Relaxed crystal structures

K3Na(SeO4)2 (P-3m1), relaxed in r2SCAN+rVV10:
{"group": "P-3m1", "cell": {"a": 5.783, "c": 7.418}, "sites": [["K", "1a", 0, 0, 0], ["K", "2d", "1/3", "2/3", 0.3411], ["Na", "1b", 0, 0, 0.5], ["Se", "2d", "1/3", "2/3", 0.7802], ["O", "2d", "1/3", "2/3", 0.9995], ["O", "6i", 0.1797, 0.8203, 0.699]]}

KNa3(SO4)2 (P-3m1), relaxed in r2SCAN+rVV10:
{"group": "P-3m1", "cell": {"a": 5.503, "c": 6.798}, "sites": [["K", "1a", 0, 0, 0], ["Na", "2d", "1/3", "2/3", 0.3258], ["Na", "1b", 0, 0, 0.5], ["S", "2d", "1/3", "2/3", 0.7769], ["O", "2d", "1/3", "2/3", 0.9923], ["O", "6i", 0.1879, 0.8121, 0.6983]]}

Na2SO4 (P-3m1), relaxed in r2SCAN+rVV10:
{"group": "P-3m1", "cell": {"a": 5.407, "c": 6.624}, "sites": [["Na", "1a", 0, 0, 0], ["Na", "2d", "1/3", "2/3", 0.3405], ["Na", "1b", 0, 0, 0.5], ["S", "2d", "1/3", "2/3", 0.7923], ["O", "2d", "1/3", "2/3", 0.0119], ["O", "6i", 0.1851, 0.8149, 0.7116]]}

K3Na(SO4)2 (P-3m1), relaxed in r2SCAN+rVV10:
{"group": "P-3m1", "cell": {"a": 5.706, "c": 7.316}, "sites": [["Na", "1a", 0, 0, 0], ["K", "2d", "1/3", "2/3", 0.3396], ["K", "1b", 0, 0, 0.5], ["S", "2d", "1/3", "2/3", 0.8034], ["O", "2d", "1/3", "2/3", 0.0022], ["O", "6i", 0.1922, 0.8078, 0.7306]]}

KNaLi2(SO4)2 (P-3m1), relaxed in r2SCAN+rVV10:
{"group": "P-3m1", "cell": {"a": 5.319, "c": 7.711}, "sites": [["K", "1a", 0, 0, 0], ["Li", "2d", "1/3", "2/3", 0.203], ["Na", "1b", 0, 0, 0.5], ["S", "2d", "1/3", "2/3", 0.7661], ["O", "2d", "1/3", "2/3", 0.9588], ["O", "6i", 0.4839, 0.5161, 0.7017]]}

Na3Li(SO4)2 (P-3m1), relaxed in r2SCAN+rVV10:
{"group": "P-3m1", "cell": {"a": 5.235, "c": 6.501}, "sites": [["Na", "1a", 0, 0, 0], ["Na", "2d", "1/3", "2/3", 0.3408], ["Li", "1b", 0, 0, 0.5], ["S", "2d", "1/3", "2/3", 0.7803], ["O", "2d", "1/3", "2/3", 0.0041], ["O", "6i", 0.1801, 0.8199, 0.6985]]}

RbNa3(SO4)2 (P-3m1), relaxed in r2SCAN+rVV10:
{"group": "P-3m1", "cell": {"a": 5.572, "c": 6.892}, "sites": [["Rb", "1a", 0, 0, 0], ["Na", "2d", "1/3", "2/3", 0.3197], ["Na", "1b", 0, 0, 0.5], ["S", "2d", "1/3", "2/3", 0.768], ["O", "2d", "1/3", "2/3", 0.9811], ["O", "6i", 0.1898, 0.8102, 0.6905]]}
